Relaxed structures: Ca3WN3

Films of Ca3WN3 with (0001) faces were cut to different thicknesses. Each has the bulk's composition, and bare surfaces. Indices refer to the conventional cell of the ordered crystal (P63/m). The in-plane lattice was held at the bulk's, and all atoms relaxed.

The (0001) surface of Ca3WN3 (P63/m), 5.0 Å film, relaxed in PBEsol:
14
Lattice="7.4283 0 0 -3.7142 6.4331 0 0 0 15.5084" pbc="T T F"
W 3.714 2.144 6.539
Ca 0.05 2.207 6.481
Ca -1.828 5.286 6.481
Ca 1.778 5.373 6.481
N 2.14 1.171 6.615
N 5.344 1.268 6.615
N 3.658 3.994 6.615
N 0.056 2.439 8.894
N -1.63 5.165 8.894
N 1.574 5.262 8.894
Ca 1.936 1.06 9.028
Ca 5.542 1.147 9.028
Ca 3.664 4.226 9.028
W 0 4.289 8.969

The (0001) surface of Ca3WN3 (P63/m), 5.0 Å film, relaxed in r2SCAN:
14
Lattice="7.5678 0 0 -3.7839 6.5539 0 0 0 15.5084" pbc="T T F"
Ca 0.002 2.236 6.477
W 3.784 2.185 6.546
Ca -1.849 5.434 6.477
Ca 1.846 5.438 6.477
N 2.176 1.253 6.623
N 5.394 1.258 6.623
N 3.781 4.043 6.623
N 0.003 2.511 8.885
N -1.61 5.296 8.885
N 1.608 5.301 8.885
Ca 1.938 1.116 9.032
Ca 5.633 1.12 9.032
Ca 3.781 4.318 9.032
W 0 4.369 8.962

The (0001) surface of Ca3WN3 (P63/m), 7.5 Å film, relaxed in PBEsol:
21
Lattice="7.4283 0 0 -3.7142 6.4331 0 0 0 18.0169" pbc="T T F"
W 3.714 2.144 6.477
Ca 0.101 2.207 6.455
Ca -1.853 5.242 6.455
Ca 1.752 5.416 6.455
N 2.168 1.121 6.555
N 5.373 1.317 6.555
N 3.601 3.995 6.555
Ca 2.043 1.043 9.008
Ca 5.503 1.248 9.008
N 0.123 2.431 9.008
Ca 3.596 4.142 9.008
W 0 4.289 9.008
N -1.67 5.111 9.008
N 1.547 5.324 9.008
N 2.168 1.121 11.462
N 5.373 1.317 11.462
W 3.714 2.144 11.54
N 3.601 3.995 11.462
Ca 0.101 2.207 11.562
Ca -1.853 5.242 11.562
Ca 1.752 5.416 11.562

The (0001) surface of Ca3WN3 (P63/m), 7.5 Å film, relaxed in r2SCAN (doubtful):
21
Lattice="7.5678 0 0 -3.7839 6.5539 0 0 0 18.0169" pbc="T T F"
Ca -0.009 2.237 6.431
Ca -1.842 5.443 6.431
Ca 1.851 5.427 6.431
W 3.784 2.185 6.476
N 5.388 1.246 6.57
N 2.169 1.264 6.57
N 3.794 4.043 6.57
Ca 5.556 1.149 9.008
Ca 2.001 1.167 9.008
N -0.01 2.511 9.008
Ca 3.794 4.237 9.008
W 0 4.369 9.008
N -1.604 5.307 9.008
N 1.614 5.289 9.008
N 5.388 1.246 11.447
N 2.169 1.264 11.447
N 3.794 4.043 11.447
W 3.784 2.185 11.541
Ca -0.009 2.237 11.586
Ca -1.842 5.443 11.586
Ca 1.851 5.427 11.586

The (0001) surface of Ca3WN3 (P63/m), 10.0 Å film, relaxed in PBEsol:
28
Lattice="7.4283 0 0 -3.7142 6.4331 0 0 0 20.5253" pbc="T T F"
Ca 0.137 2.205 6.42
Ca -1.873 5.212 6.42
Ca 1.736 5.449 6.42
N 2.191 1.087 6.534
N 5.391 1.354 6.534
W 3.714 2.144 6.47
N 3.56 3.992 6.534
N 0.164 2.43 8.912
N -1.692 5.076 8.912
N 1.528 5.361 8.912
Ca 2.052 1.001 8.981
Ca 5.536 1.277 8.981
Ca 3.554 4.155 8.981
W 0 4.289 8.975
Ca 0.16 2.278 11.544
Ca -1.821 5.156 11.544
Ca 1.662 5.433 11.544
N 2.186 1.073 11.613
N 5.406 1.357 11.613
W 3.714 2.144 11.55
N 3.55 4.004 11.613
N 0.154 2.441 13.991
N -1.677 5.079 13.991
N 1.523 5.346 13.991
Ca 1.978 0.984 14.105
Ca 5.587 1.221 14.105
Ca 3.578 4.228 14.105
W 0 4.289 14.055

The (0001) surface of Ca3WN3 (P63/m), 10.0 Å film, relaxed in r2SCAN (doubtful):
28
Lattice="7.5678 0 0 -3.7839 6.5539 0 0 0 20.5253" pbc="T T F"
Ca 0 2.241 6.368
Ca -1.843 5.433 6.368
Ca 1.843 5.434 6.368
W 3.784 2.185 6.464
N 2.174 1.255 6.553
N 5.394 1.255 6.553
N 3.784 4.044 6.553
N 0.001 2.504 8.942
N -1.616 5.301 8.942
N 1.615 5.303 8.942
Ca 2.003 1.155 8.968
Ca 5.566 1.157 8.968
Ca 3.783 4.242 8.968
W 0 4.369 8.979
W 3.784 2.185 11.547
N 2.169 1.251 11.583
N 5.4 1.253 11.583
Ca 0.001 2.312 11.557
N 3.783 4.05 11.583
Ca -1.782 5.397 11.557
Ca 1.781 5.399 11.557
N 0 2.51 13.972
N -1.61 5.299 13.972
N 1.61 5.299 13.972
W 0 4.369 14.062
Ca 1.941 1.12 14.158
Ca 5.627 1.121 14.158
Ca 3.783 4.313 14.158

The (0001) surface of Ca3WN3 (P63/m), 12.5 Å film, relaxed in PBEsol:
35
Lattice="7.4283 0 0 -3.7142 6.4331 0 0 0 23.0337" pbc="T T F"
Ca 0.163 2.211 6.393
Ca -1.881 5.187 6.393
Ca 1.718 5.469 6.393
N 2.209 1.063 6.513
N 5.403 1.381 6.513
W 3.714 2.144 6.461
N 3.53 3.988 6.513
N 0.203 2.433 8.908
N -1.708 5.041 8.908
N 1.506 5.392 8.908
Ca 2.063 0.965 8.955
Ca 5.561 1.304 8.955
Ca 3.519 4.164 8.955
W 0 4.289 8.962
N 2.204 1.036 11.517
N 5.429 1.391 11.517
W 3.714 2.144 11.517
Ca 0.199 2.282 11.517
N 3.509 4.007 11.517
Ca -1.838 5.12 11.517
Ca 1.638 5.465 11.517
Ca 2.063 0.965 14.078
Ca 5.561 1.304 14.078
N 0.203 2.433 14.126
Ca 3.519 4.164 14.078
W 0 4.289 14.072
N -1.708 5.041 14.126
N 1.506 5.392 14.126
N 2.209 1.063 16.52
N 5.403 1.381 16.52
N 3.53 3.988 16.52
W 3.714 2.144 16.572
Ca 0.163 2.211 16.641
Ca -1.881 5.187 16.641
Ca 1.718 5.469 16.641

The (0001) surface of Ca3WN3 (P63/m), 12.5 Å film, relaxed in r2SCAN (doubtful):
35
Lattice="7.5678 0 0 -3.7839 6.5539 0 0 0 23.0337" pbc="T T F"
Ca 0 2.247 6.354
Ca -1.838 5.43 6.354
Ca 1.838 5.431 6.354
N 2.174 1.255 6.519
N 5.394 1.256 6.519
W 3.784 2.185 6.457
N 3.784 4.043 6.519
Ca 1.986 1.144 8.941
Ca 5.584 1.148 8.941
N 0.002 2.499 8.905
Ca 3.782 4.262 8.941
N -1.621 5.303 8.905
N 1.619 5.306 8.905
W 0 4.369 8.956
N 2.159 1.244 11.517
N 5.411 1.248 11.517
W 3.784 2.185 11.517
Ca 0.002 2.314 11.517
N 3.782 4.062 11.517
Ca -1.781 5.395 11.517
Ca 1.779 5.399 11.517
Ca 1.986 1.144 14.093
Ca 5.584 1.148 14.093
N 0.002 2.499 14.128
Ca 3.782 4.262 14.093
W 0 4.369 14.078
N -1.621 5.303 14.128
N 1.619 5.306 14.128
N 2.174 1.255 16.514
N 5.394 1.256 16.514
N 3.784 4.043 16.514
W 3.784 2.185 16.577
Ca 0 2.247 16.68
Ca -1.838 5.43 16.68
Ca 1.838 5.431 16.68
